Relaxed structures: Fm-3m CaO(100) on Cmcm CsCuO(100)

9 cells of CaO(100) on 2 of CsCuO(100), with [01-1] along [001]; the film is strained by +0.5% and −3.3% in the plane and +0.9% along its normal. The learned potential PET-MAD placed the film on the substrate, for up to three pairs of terminations. DFT then relaxed up to 6 Å on each side of the interface, with the rest of the substrate held and the rest of the film rigid, and the same atoms of each slab alone.

The interface (72 Ca, 32 Cs, 32 Cu and 104 O atoms), relaxed in r2SCAN+rVV10:
240
Lattice="9.8321 0 0 0 10.2176 0 0 0 56" pbc="T T F"
Cs 1.233 2.037 7.604
Cs 6.149 2.037 7.604
Cs 3.693 8.2 7.609
Cs 8.609 8.2 7.609
O 3.677 3.778 7.76
O 8.593 3.778 7.76
Cu 2.45 5.121 7.753
Cu 4.91 5.117 7.752
Cu 7.366 5.121 7.753
Cu 9.826 5.117 7.752
O 1.221 6.461 7.76
O 6.137 6.461 7.76
Cu 0 0.002 10.542
Cu 2.457 0.006 10.542
Cu 4.916 0.002 10.542
Cu 7.373 0.006 10.542
O 1.227 1.343 10.536
O 6.143 1.343 10.536
O 3.684 8.884 10.543
O 8.6 8.884 10.543
Cs 3.691 3.24 10.684
Cs 8.607 3.24 10.684
Cs 1.236 6.99 10.687
Cs 6.153 6.99 10.687
Cs 1.229 1.838 13.643
Cs 6.145 1.838 13.643
O 3.687 3.764 13.643
O 8.603 3.764 13.643
Cu 0 5.109 13.643
Cu 2.458 5.109 13.643
Cu 4.916 5.109 13.643
Cu 7.374 5.109 13.643
O 1.229 6.453 13.643
O 6.145 6.453 13.643
Cs 3.687 8.38 13.643
Cs 8.603 8.38 13.643
Cu 0 0 16.646
Cu 2.458 0 16.646
Cu 4.916 0 16.646
Cu 7.374 0 16.646
O 1.229 1.344 16.646
O 6.145 1.344 16.646
Cs 3.687 3.271 16.646
Cs 8.603 3.271 16.646
Cs 1.229 6.947 16.646
Cs 6.145 6.947 16.646
O 3.687 8.873 16.646
O 8.603 8.873 16.646
Cs 1.229 1.838 19.65
Cs 6.145 1.838 19.65
O 3.687 3.764 19.65
O 8.603 3.764 19.65
Cu 0 5.109 19.65
Cu 2.458 5.109 19.65
Cu 4.916 5.109 19.65
Cu 7.374 5.109 19.65
O 1.229 6.453 19.65
O 6.145 6.453 19.65
Cs 3.687 8.38 19.65
Cs 8.603 8.38 19.65
Cu 0 0 22.653
Cu 2.458 0 22.653
Cu 4.916 0 22.653
Cu 7.374 0 22.653
O 1.229 1.344 22.653
O 6.145 1.344 22.653
Cs 3.687 3.271 22.653
Cs 8.603 3.271 22.653
Cs 1.229 6.947 22.653
Cs 6.145 6.947 22.653
O 3.687 8.873 22.653
O 8.603 8.873 22.653
O 3.659 3.778 25.562
Cu 2.421 5.101 25.59
Cu 4.897 5.099 25.588
Cu 7.355 5.077 25.643
Cu 9.797 5.079 25.648
O 1.178 6.422 25.618
O 6.141 6.419 25.61
Cs 3.661 8.352 25.587
Cs 1.195 1.79 25.714
Cs 6.127 1.793 25.714
O 8.577 3.736 25.671
Cs 8.58 8.425 25.761
O 3.64 8.855 28.446
Cs 3.642 3.254 28.484
Cs 1.233 7.016 28.534
Cs 6.076 7.024 28.523
Cs 8.564 3.247 28.611
Cu 2.426 10.201 28.624
Cu 4.846 10.207 28.611
O 1.282 1.379 28.881
O 5.984 1.388 28.87
O 8.543 8.941 28.933
Cu 7.283 0.07 28.951
Cu 9.813 0.061 28.962
Ca 1.908 1.667 31.338
Ca 5.3 1.665 31.343
Ca 8.52 8.531 31.349
O 0.292 3.434 31.525
O 3.602 3.419 31.458
O 6.91 3.435 31.529
O 0.35 6.791 31.493
O 3.599 6.78 31.538
O 6.855 6.789 31.485
Ca 5.205 8.552 31.547
O 3.602 0.024 31.598
Ca 8.516 1.66 31.613
Ca 1.962 5.093 31.632
Ca 5.24 5.095 31.63
Ca 8.517 5.13 31.642
Ca 1.994 8.554 31.558
O 0.318 10.196 31.623
O 6.885 10.192 31.622
Ca 3.601 0.041 33.907
O 1.951 1.713 33.918
O 5.251 1.712 33.916
O 8.516 1.706 33.922
Ca 0.334 3.382 33.931
Ca 3.601 3.352 33.894
Ca 6.867 3.383 33.931
O 1.963 5.102 33.914
O 5.238 5.103 33.913
O 8.517 5.117 33.921
Ca 0.316 6.841 33.922
Ca 3.601 6.817 33.94
Ca 6.885 6.842 33.919
O 1.972 8.505 33.907
O 5.229 8.503 33.904
O 8.517 8.495 33.933
Ca 0.326 10.205 33.926
Ca 6.875 10.203 33.925
Ca 1.962 1.7 36.325
Ca 5.239 1.7 36.325
Ca 8.517 1.7 36.325
O 0.323 3.403 36.325
O 3.601 3.403 36.325
O 6.878 3.403 36.325
Ca 1.962 5.106 36.325
Ca 5.239 5.106 36.325
Ca 8.517 5.106 36.325
O 0.323 6.809 36.325
O 3.601 6.809 36.325
O 6.878 6.809 36.325
Ca 1.962 8.512 36.325
Ca 5.239 8.512 36.325
Ca 8.517 8.512 36.325
O 0.323 10.215 36.325
O 3.601 10.215 36.325
O 6.878 10.215 36.325
O 1.962 1.7 38.743
O 5.239 1.7 38.743
O 8.517 1.7 38.743
Ca 0.323 3.403 38.743
Ca 3.601 3.403 38.743
Ca 6.878 3.403 38.743
O 1.962 5.106 38.743
O 5.239 5.106 38.743
O 8.517 5.106 38.743
Ca 0.323 6.809 38.743
Ca 3.601 6.809 38.743
Ca 6.878 6.809 38.743
O 1.962 8.512 38.743
O 5.239 8.512 38.743
O 8.517 8.512 38.743
Ca 0.323 10.215 38.743
Ca 3.601 10.215 38.743
Ca 6.878 10.215 38.743
Ca 1.962 1.7 41.161
Ca 5.239 1.7 41.161
Ca 8.517 1.7 41.161
O 0.323 3.403 41.161
O 3.601 3.403 41.161
O 6.878 3.403 41.161
Ca 1.962 5.106 41.161
Ca 5.239 5.106 41.161
Ca 8.517 5.106 41.161
O 0.323 6.809 41.161
O 3.601 6.809 41.161
O 6.878 6.809 41.161
Ca 1.962 8.512 41.161
Ca 5.239 8.512 41.161
Ca 8.517 8.512 41.161
O 0.323 10.215 41.161
O 3.601 10.215 41.161
O 6.878 10.215 41.161
O 1.962 1.7 43.579
O 5.239 1.7 43.579
O 8.517 1.7 43.579
Ca 0.323 3.403 43.579
Ca 3.601 3.403 43.579
Ca 6.878 3.403 43.579
O 1.962 5.106 43.579
O 5.239 5.106 43.579
O 8.517 5.106 43.579
Ca 0.323 6.809 43.579
Ca 3.601 6.809 43.579
Ca 6.878 6.809 43.579
O 1.962 8.512 43.579
O 5.239 8.512 43.579
O 8.517 8.512 43.579
Ca 0.323 10.215 43.579
Ca 3.601 10.215 43.579
Ca 6.878 10.215 43.579
Ca 1.963 1.699 45.984
Ca 5.24 1.699 45.984
Ca 8.518 1.699 45.984
O 0.323 3.403 45.971
O 3.6 3.403 45.971
O 6.878 3.403 45.971
Ca 1.963 5.105 45.984
Ca 5.24 5.105 45.984
Ca 8.518 5.105 45.984
O 0.323 6.809 45.971
O 3.6 6.809 45.971
O 6.878 6.809 45.971
Ca 1.963 8.511 45.984
Ca 5.24 8.511 45.984
Ca 8.518 8.511 45.984
O 0.323 10.215 45.971
O 3.6 10.215 45.971
O 6.878 10.215 45.971
O 1.962 1.697 48.334
O 5.239 1.697 48.334
O 8.516 1.697 48.334
O 1.962 5.103 48.334
O 5.239 5.103 48.334
O 8.516 5.103 48.334
O 1.962 8.509 48.334
O 5.239 8.509 48.334
O 8.516 8.509 48.334
Ca 0.325 3.4 48.37
Ca 3.602 3.4 48.37
Ca 6.879 3.4 48.37
Ca 0.325 6.806 48.37
Ca 3.602 6.806 48.37
Ca 6.879 6.806 48.37
Ca 0.325 10.212 48.37
Ca 3.602 10.212 48.37
Ca 6.879 10.212 48.37

The strained slab of Fm-3m CaO(100) alone (72 Ca and 72 O atoms), relaxed in r2SCAN+rVV10:
144
Lattice="9.8321 0 0 0 10.2176 0 0 0 30.24" pbc="T T F"
O 0.318 0.004 6.736
O 3.596 0.004 6.736
O 6.873 0.004 6.736
Ca 1.958 1.707 6.712
Ca 5.235 1.707 6.712
Ca 8.512 1.707 6.712
O 0.318 3.41 6.736
O 3.596 3.41 6.736
O 6.873 3.41 6.736
Ca 1.958 5.113 6.712
Ca 5.235 5.113 6.712
Ca 8.512 5.113 6.712
O 0.318 6.816 6.736
O 3.596 6.816 6.736
O 6.873 6.816 6.736
Ca 1.958 8.519 6.712
Ca 5.235 8.519 6.712
Ca 8.512 8.519 6.712
Ca 0.319 0.005 9.091
Ca 3.596 0.005 9.091
Ca 6.873 0.005 9.091
O 1.957 1.708 9.081
O 5.234 1.708 9.081
O 8.512 1.708 9.081
Ca 0.319 3.41 9.091
Ca 3.596 3.41 9.091
Ca 6.873 3.41 9.091
O 1.957 5.113 9.081
O 5.234 5.113 9.081
O 8.512 5.113 9.081
Ca 0.319 6.816 9.091
Ca 3.596 6.816 9.091
Ca 6.873 6.816 9.091
O 1.957 8.519 9.081
O 5.234 8.519 9.081
O 8.512 8.519 9.081
O 0.319 0.005 11.493
O 3.596 0.005 11.493
O 6.873 0.005 11.493
Ca 1.957 1.708 11.493
Ca 5.235 1.708 11.493
Ca 8.512 1.708 11.493
O 0.319 3.411 11.493
O 3.596 3.411 11.493
O 6.873 3.411 11.493
Ca 1.957 5.114 11.493
Ca 5.235 5.114 11.493
Ca 8.512 5.114 11.493
O 0.319 6.817 11.493
O 3.596 6.817 11.493
O 6.873 6.817 11.493
Ca 1.957 8.52 11.493
Ca 5.235 8.52 11.493
Ca 8.512 8.52 11.493
Ca 0.319 0.005 13.911
Ca 3.596 0.005 13.911
Ca 6.873 0.005 13.911
O 1.957 1.708 13.911
O 5.235 1.708 13.911
O 8.512 1.708 13.911
Ca 0.319 3.411 13.911
Ca 3.596 3.411 13.911
Ca 6.873 3.411 13.911
O 1.957 5.114 13.911
O 5.235 5.114 13.911
O 8.512 5.114 13.911
Ca 0.319 6.817 13.911
Ca 3.596 6.817 13.911
Ca 6.873 6.817 13.911
O 1.957 8.52 13.911
O 5.235 8.52 13.911
O 8.512 8.52 13.911
O 0.319 0.005 16.329
O 3.596 0.005 16.329
O 6.873 0.005 16.329
Ca 1.957 1.708 16.329
Ca 5.235 1.708 16.329
Ca 8.512 1.708 16.329
O 0.319 3.411 16.329
O 3.596 3.411 16.329
O 6.873 3.411 16.329
Ca 1.957 5.114 16.329
Ca 5.235 5.114 16.329
Ca 8.512 5.114 16.329
O 0.319 6.817 16.329
O 3.596 6.817 16.329
O 6.873 6.817 16.329
Ca 1.957 8.52 16.329
Ca 5.235 8.52 16.329
Ca 8.512 8.52 16.329
Ca 0.319 0.005 18.747
Ca 3.596 0.005 18.747
Ca 6.873 0.005 18.747
O 1.957 1.708 18.747
O 5.235 1.708 18.747
O 8.512 1.708 18.747
Ca 0.319 3.411 18.747
Ca 3.596 3.411 18.747
Ca 6.873 3.411 18.747
O 1.957 5.114 18.747
O 5.235 5.114 18.747
O 8.512 5.114 18.747
Ca 0.319 6.817 18.747
Ca 3.596 6.817 18.747
Ca 6.873 6.817 18.747
O 1.957 8.52 18.747
O 5.235 8.52 18.747
O 8.512 8.52 18.747
O 0.318 0.005 21.14
O 3.596 0.005 21.14
O 6.873 0.005 21.14
O 0.318 3.411 21.14
O 3.596 3.411 21.14
O 6.873 3.411 21.14
O 0.318 6.817 21.14
O 3.596 6.817 21.14
O 6.873 6.817 21.14
Ca 1.958 1.707 21.152
Ca 5.236 1.707 21.152
Ca 8.513 1.707 21.152
Ca 1.958 5.113 21.152
Ca 5.236 5.113 21.152
Ca 8.513 5.113 21.152
Ca 1.958 8.519 21.152
Ca 5.236 8.519 21.152
Ca 8.513 8.519 21.152
Ca 0.32 0.002 23.539
Ca 3.597 0.002 23.539
Ca 6.875 0.002 23.539
O 1.957 1.705 23.502
O 5.234 1.705 23.502
O 8.512 1.705 23.502
Ca 0.32 3.408 23.539
Ca 3.597 3.408 23.539
Ca 6.875 3.408 23.539
O 1.957 5.111 23.502
O 5.234 5.111 23.502
O 8.512 5.111 23.502
Ca 0.32 6.814 23.539
Ca 3.597 6.814 23.539
Ca 6.875 6.814 23.539
O 1.957 8.517 23.502
O 5.234 8.517 23.502
O 8.512 8.517 23.502
